Relaxed structures: Pnma Ca2SiO4(010) on P3221 SiO2(10-10)

1 cell of Ca2SiO4(010) on 2 of SiO2(10-10), with [001] along [1-210]; the film is strained by −3.6% and −3.9% in the plane and +3.6% along its normal. The learned potential PET-MAD placed the film on the substrate, for up to three pairs of terminations. DFT then relaxed up to 6 Å on each side of the interface, with the rest of the substrate held and the rest of the film rigid, and the same atoms of each slab alone.

The interface (24 Ca, 108 O and 42 Si atoms), relaxed in r2SCAN+rVV10:
174
Lattice="4.874 0 0 0 10.7655 0 0 0 56" pbc="T T F"
O 0.984 3.945 7.305
O 0.984 9.328 7.305
O 2.753 0.761 7.544
O 2.753 6.143 7.544
Si 1.468 5.165 8.095
Si 1.468 10.547 8.095
Si 3.839 1.584 8.312
Si 3.839 6.967 8.312
O 0.406 1.032 8.401
O 0.406 6.415 8.401
O 3.558 2.802 9.257
O 3.558 8.185 9.257
O 1.97 4.863 9.659
O 1.97 10.246 9.659
Si 2.636 3.586 10.354
Si 2.636 8.969 10.354
O 1.626 2.47 10.929
O 1.626 7.852 10.929
O 3.572 4.16 11.541
O 3.572 9.543 11.541
O 4.532 1.18 12.064
O 4.532 6.563 12.064
Si 1.129 1.802 12.309
Si 1.129 7.185 12.309
Si 3.569 0 12.61
Si 3.569 5.383 12.61
O 2.092 0.604 12.835
O 2.092 5.987 12.835
O 1.107 2.984 13.404
O 1.107 8.367 13.404
O 4.112 4.779 14.002
O 4.112 10.161 14.002
Si 0.173 3.588 14.57
Si 0.173 8.971 14.57
O 4.112 2.398 15.138
O 4.112 7.781 15.138
O 1.107 4.193 15.736
O 1.107 9.575 15.736
O 2.092 1.19 16.305
O 2.092 6.573 16.305
Si 3.569 1.794 16.53
Si 3.569 7.177 16.53
Si 1.132 0 16.83
Si 1.132 5.383 16.83
O 4.529 0.604 17.056
O 4.529 5.987 17.056
O 3.544 2.984 17.625
O 3.544 8.367 17.625
O 1.675 4.779 18.223
O 1.675 10.161 18.223
Si 2.61 3.588 18.791
Si 2.61 8.971 18.791
O 1.675 2.398 19.359
O 1.675 7.781 19.359
O 3.544 4.193 19.957
O 3.544 9.575 19.957
O 4.529 1.19 20.526
O 4.529 6.573 20.526
Si 1.132 1.794 20.751
Si 1.132 7.177 20.751
Si 3.569 0 21.052
Si 3.569 5.383 21.052
O 2.092 0.604 21.277
O 2.092 5.987 21.277
O 1.107 2.984 21.846
O 1.107 8.367 21.846
O 4.13 4.797 22.442
O 4.109 10.156 22.444
Si 0.198 3.619 23.02
Si 0.167 8.959 23.011
O 4.121 2.432 23.575
O 4.126 7.811 23.66
O 1.144 9.587 24.13
O 1.104 4.195 24.214
O 2.117 1.204 24.659
O 2.121 6.551 24.703
Si 3.569 1.835 24.953
Si 3.566 7.179 25.045
Si 1.171 0.015 25.188
Si 1.17 5.397 25.317
O 4.563 0.637 25.489
O 4.569 6.014 25.55
O 3.397 8.35 26.146
O 3.568 2.891 26.159
O 1.631 10.253 26.638
O 1.815 4.813 26.661
Si 2.587 3.555 27.322
Si 2.369 8.89 27.294
O 1.609 2.413 27.861
O 1.335 7.932 27.942
Ca 0.005 0.89 27.979
O 3.36 9.629 28.417
O 3.631 3.957 28.509
O 3.736 6.36 29.74
Ca 0.048 8.181 29.745
O 1.109 10.494 29.695
O 3.472 1.021 29.802
O 1.013 4.758 29.834
Si 4.301 4.859 29.776
Si 2.705 10.354 29.802
Ca 2.115 2.837 30.12
O 3.647 4.147 31.124
O 3.246 9.488 31.053
Ca 2.214 5.993 31.362
Ca 4.771 0.399 31.588
O 1.226 2.229 32.037
O 0.782 7.772 31.979
O 0.885 5.46 33.23
O 1.256 0.009 33.349
O 3.512 1.433 33.269
Si 1.904 1.52 33.339
Ca 4.563 3.578 33.257
O 3.453 6.823 33.262
Si 0.189 6.947 33.272
Ca 2.408 8.886 33.317
O 1.281 2.292 34.619
O 0.791 7.676 34.618
Ca 4.691 0.494 35.038
Ca 2.255 5.879 35.036
O 3.718 4.079 35.455
O 3.227 9.46 35.457
O 3.284 0.928 36.784
Ca 2.138 2.833 36.784
Si 4.331 4.811 36.785
O 1.067 4.914 36.783
O 3.661 6.312 36.784
Ca 4.806 8.214 36.784
Si 2.614 10.193 36.786
O 1.004 10.293 36.785
O 3.719 4.08 38.115
O 3.227 9.464 38.117
Ca 4.691 0.496 38.532
Ca 2.255 5.877 38.532
O 1.283 2.293 38.949
O 0.79 7.676 38.947
O 1.223 0.06 40.279
O 3.504 1.458 40.281
Si 1.894 1.561 40.279
Ca 4.575 3.539 40.28
O 0.846 5.445 40.279
O 3.441 6.847 40.279
Si 0.178 6.946 40.278
Ca 2.373 8.924 40.279
O 1.281 2.292 41.609
O 0.791 7.676 41.608
Ca 4.691 0.494 42.027
Ca 2.255 5.879 42.026
O 3.718 4.079 42.445
O 3.227 9.46 42.447
Si 4.312 4.848 43.747
O 3.666 6.362 43.729
Ca 4.806 8.254 43.722
O 3.359 0.891 43.843
Ca 2.152 2.78 43.78
O 1.046 4.945 43.786
Si 2.634 10.193 43.799
O 1.025 10.288 43.758
O 3.623 4.154 45.048
O 3.157 9.366 45.118
Ca 2.229 6.029 45.443
Ca 4.816 0.277 45.699
O 1.322 2.133 45.817
O 0.65 7.817 46.038
Ca 4.67 3.376 46.86
O 0.666 5.411 47.035
O 3.642 1.468 47.092
Si 2.07 1.693 47.254
Si 0.083 6.924 47.293
Ca 2.217 8.971 47.327
O 3.337 6.808 47.379
O 1.399 0.239 47.578
O 1.858 3.074 48.182
Ca 2.062 5.365 48.686
O 0.828 7.387 48.651

The strained slab of Pnma Ca2SiO4(010) alone (24 Ca, 48 O and 12 Si atoms), relaxed in r2SCAN+rVV10:
84
Lattice="4.874 0 0 0 10.7655 0 0 0 33.6" pbc="T T F"
Ca 4.485 1.025 6.642
O 3.261 9.771 6.677
O 4.279 3.314 7.161
O 3.819 6.15 7.752
O 0.892 10.352 7.944
Ca 4.647 8.184 7.997
Si 2.512 10.23 8.036
Si 4.49 4.695 8.088
O 3.103 0.974 8.301
O 1.188 4.924 8.256
Ca 2.218 3.015 8.466
O 3.073 9.325 9.287
O 3.736 4.265 9.525
Ca 2.368 6.129 9.63
Ca 4.661 0.352 9.889
O 0.699 7.795 10.216
O 1.176 2.229 10.281
O 3.475 1.438 11.542
O 0.912 5.497 11.487
Si 0.182 6.96 11.535
O 1.213 0.023 11.605
Si 1.865 1.536 11.585
Ca 4.581 3.608 11.557
O 3.447 6.861 11.578
Ca 2.356 8.9 11.617
O 1.269 2.309 12.887
O 0.779 7.694 12.887
Ca 4.679 0.511 13.306
Ca 2.243 5.896 13.304
O 3.706 4.096 13.723
O 3.215 9.478 13.726
O 3.272 0.945 15.052
Ca 2.126 2.85 15.052
Si 4.319 4.829 15.053
O 1.055 4.931 15.051
O 3.649 6.329 15.053
Ca 4.794 8.232 15.053
Si 2.602 10.21 15.054
O 0.992 10.31 15.053
O 3.707 4.097 16.383
O 3.215 9.482 16.385
Ca 4.679 0.513 16.8
Ca 2.243 5.894 16.8
O 1.271 2.31 17.217
O 0.778 7.693 17.216
O 1.211 0.078 18.547
O 3.492 1.475 18.549
Si 1.882 1.578 18.547
Ca 4.563 3.556 18.548
O 0.834 5.462 18.547
O 3.429 6.864 18.547
Si 0.166 6.963 18.546
Ca 2.361 8.942 18.547
O 1.269 2.309 19.877
O 0.779 7.694 19.876
Ca 4.679 0.511 20.295
Ca 2.243 5.896 20.294
O 3.706 4.096 20.713
O 3.215 9.478 20.715
Ca 2.14 2.797 22.048
Si 4.3 4.865 22.015
O 3.654 6.379 21.997
Ca 4.794 8.271 21.99
O 1.013 10.305 22.026
O 3.347 0.908 22.111
O 1.034 4.962 22.055
Si 2.622 10.21 22.067
O 3.611 4.171 23.316
O 3.145 9.383 23.386
Ca 2.217 6.047 23.712
Ca 4.804 0.294 23.967
O 1.31 2.15 24.085
O 0.638 7.835 24.306
Ca 4.658 3.393 25.128
O 0.654 5.428 25.303
O 3.63 1.485 25.36
Si 2.058 1.71 25.522
O 3.325 6.825 25.647
Si 0.071 6.941 25.561
Ca 2.205 8.988 25.596
O 1.388 0.256 25.846
O 1.846 3.091 26.45
O 0.816 7.404 26.919
Ca 2.05 5.383 26.954

The interface (24 Ca, 108 O and 42 Si atoms), relaxed in r2SCAN+rVV10:
174
Lattice="4.874 0 0 0 10.7655 0 0 0 56" pbc="T T F"
O 4.473 4.505 6.965
O 4.473 9.888 6.965
Si 4.843 3.753 8.216
Si 4.843 9.136 8.216
O 4.135 2.419 8.758
O 4.135 7.802 8.758
O 1.075 4.196 9.312
O 1.075 9.578 9.312
O 2.128 1.178 9.903
O 2.128 6.56 9.903
Si 3.595 1.794 10.148
Si 3.595 7.177 10.148
Si 1.16 5.38 10.424
Si 1.16 10.763 10.424
O 4.555 0.599 10.655
O 4.555 5.982 10.655
O 3.562 2.972 11.251
O 3.562 8.355 11.251
O 1.696 4.76 11.807
O 1.696 10.143 11.807
Si 2.619 3.579 12.411
Si 2.619 8.961 12.411
O 1.676 2.396 12.975
O 1.676 7.778 12.975
O 3.544 4.193 13.576
O 3.544 9.575 13.576
O 4.529 1.19 14.144
O 4.529 6.573 14.144
Si 1.132 1.794 14.37
Si 1.132 7.177 14.37
Si 3.569 0 14.67
Si 3.569 5.383 14.67
O 2.092 0.604 14.896
O 2.092 5.987 14.896
O 1.107 2.984 15.464
O 1.107 8.367 15.464
O 4.112 4.779 16.062
O 4.112 10.161 16.062
Si 0.173 3.588 16.63
Si 0.173 8.971 16.63
O 4.112 2.398 17.199
O 4.112 7.781 17.199
O 1.107 4.193 17.797
O 1.107 9.575 17.797
O 2.092 1.19 18.365
O 2.092 6.573 18.365
Si 3.569 1.794 18.591
Si 3.569 7.177 18.591
Si 1.132 0 18.891
Si 1.132 5.383 18.891
O 4.529 0.604 19.117
O 4.529 5.987 19.117
O 3.544 2.984 19.685
O 3.544 8.367 19.685
O 1.675 4.779 20.283
O 1.675 10.161 20.283
Si 2.61 3.588 20.851
Si 2.61 8.971 20.851
O 1.675 2.398 21.42
O 1.675 7.781 21.42
O 3.544 4.193 22.018
O 3.544 9.575 22.018
O 4.529 1.19 22.586
O 4.529 6.573 22.586
Si 1.132 1.794 22.812
Si 1.132 7.177 22.812
Si 3.57 0.008 23.106
Si 3.574 5.381 23.117
O 2.088 0.598 23.334
O 2.096 5.989 23.336
O 1.046 2.964 23.907
O 1.117 8.36 23.928
O 4.138 4.809 24.514
O 4.139 10.182 24.493
Si 0.067 3.508 25.069
Si 0.146 8.97 25.063
O 3.882 2.418 25.571
O 4.042 7.777 25.562
O 1.078 3.971 26.254
O 1.048 9.495 26.337
O 2.026 6.416 26.679
O 1.937 1.261 26.906
Si 3.482 7.08 26.913
Si 3.45 1.897 27.086
Si 0.955 0.083 27.317
O 4.304 0.514 27.273
Si 1.106 5.18 27.275
O 4.556 5.949 27.349
O 3.407 8.136 28.115
O 3.704 2.975 28.187
Ca 0.911 7.97 28.253
O 1.57 4.865 28.78
O 1.185 10.179 28.821
Ca 4.778 3.525 30.083
Si 0.588 0.237 30.235
O 1.177 1.712 30.177
Si 2.212 5.605 30.166
O 3.793 5.652 30.181
O 1.545 7.111 30.169
O 3.883 0.144 30.271
Ca 2.919 8.951 30.391
O 1.568 4.78 31.401
O 1.287 10.164 31.449
Ca 2.674 1.329 31.793
Ca 0.127 6.5 31.897
O 4.097 3.072 32.344
O 3.661 8.352 32.375
O 4.031 0.774 33.604
O 1.444 2.152 33.631
Si 4.708 2.273 33.637
Ca 2.485 4.233 33.647
O 1.386 7.528 33.624
Ca 0.337 9.647 33.636
O 3.649 6.116 33.681
Si 2.994 7.621 33.677
O 4.103 3.005 34.971
O 3.613 8.386 34.972
Ca 2.639 1.208 35.389
Ca 0.203 6.588 35.391
O 1.667 4.789 35.81
O 1.176 10.173 35.808
Si 0.562 0.14 37.138
O 3.826 0.243 37.136
O 1.233 1.64 37.137
Ca 0.088 3.543 37.137
Si 2.28 5.522 37.139
O 3.89 5.621 37.138
O 1.61 7.022 37.137
Ca 2.756 8.927 37.137
O 1.667 4.793 38.47
O 1.174 10.174 38.468
Ca 2.639 1.206 38.885
Ca 0.202 6.59 38.885
O 4.103 3.005 39.3
O 3.61 8.387 39.302
O 4.047 0.774 40.632
O 1.452 2.175 40.632
Si 4.716 2.275 40.631
Ca 2.52 4.253 40.632
O 3.67 6.155 40.632
O 1.389 7.552 40.634
Si 2.999 7.655 40.632
Ca 0.318 9.633 40.633
O 4.103 3.005 41.961
O 3.613 8.386 41.962
Ca 2.639 1.208 42.379
Ca 0.203 6.588 42.38
O 1.667 4.789 42.8
O 1.176 10.173 42.798
Si 0.582 0.177 44.1
O 3.847 0.274 44.139
O 1.228 1.691 44.082
Ca 0.087 3.582 44.075
O 3.868 5.617 44.111
Ca 2.741 8.874 44.133
Si 2.259 5.522 44.152
O 1.534 6.985 44.195
O 1.27 10.249 45.401
O 1.737 4.695 45.471
Ca 2.664 1.358 45.796
Ca 0.077 6.372 46.052
O 3.571 8.227 46.17
O 4.243 3.146 46.391
Ca 0.224 9.47 47.213
O 4.227 0.74 47.388
O 1.251 7.562 47.445
Si 4.81 2.253 47.646
Si 2.823 7.787 47.607
O 1.556 2.137 47.732
Ca 2.677 4.3 47.68
O 3.494 6.333 47.931
O 3.035 9.169 48.535
Ca 2.831 0.694 49.039
O 4.066 2.716 49.004
